Relaxed crystal structures

Pt2Cu (P-3m1), relaxed in r2SCAN:
{"group": "P-3m1", "cell": {"a": 2.726, "c": 6.618}, "sites": [["Pt", "2d", "1/3", "2/3", 0.3176], ["Cu", "1a", 0, 0, 0]]}

RhPt2 (Immm), no spin, relaxed in r2SCAN:
{"group": "Immm", "cell": {"a": 2.757, "b": 3.89, "c": 8.263}, "sites": [["Rh", "2a", 0, 0, 0], ["Pt", "4i", 0, 0, 0.3348]]}
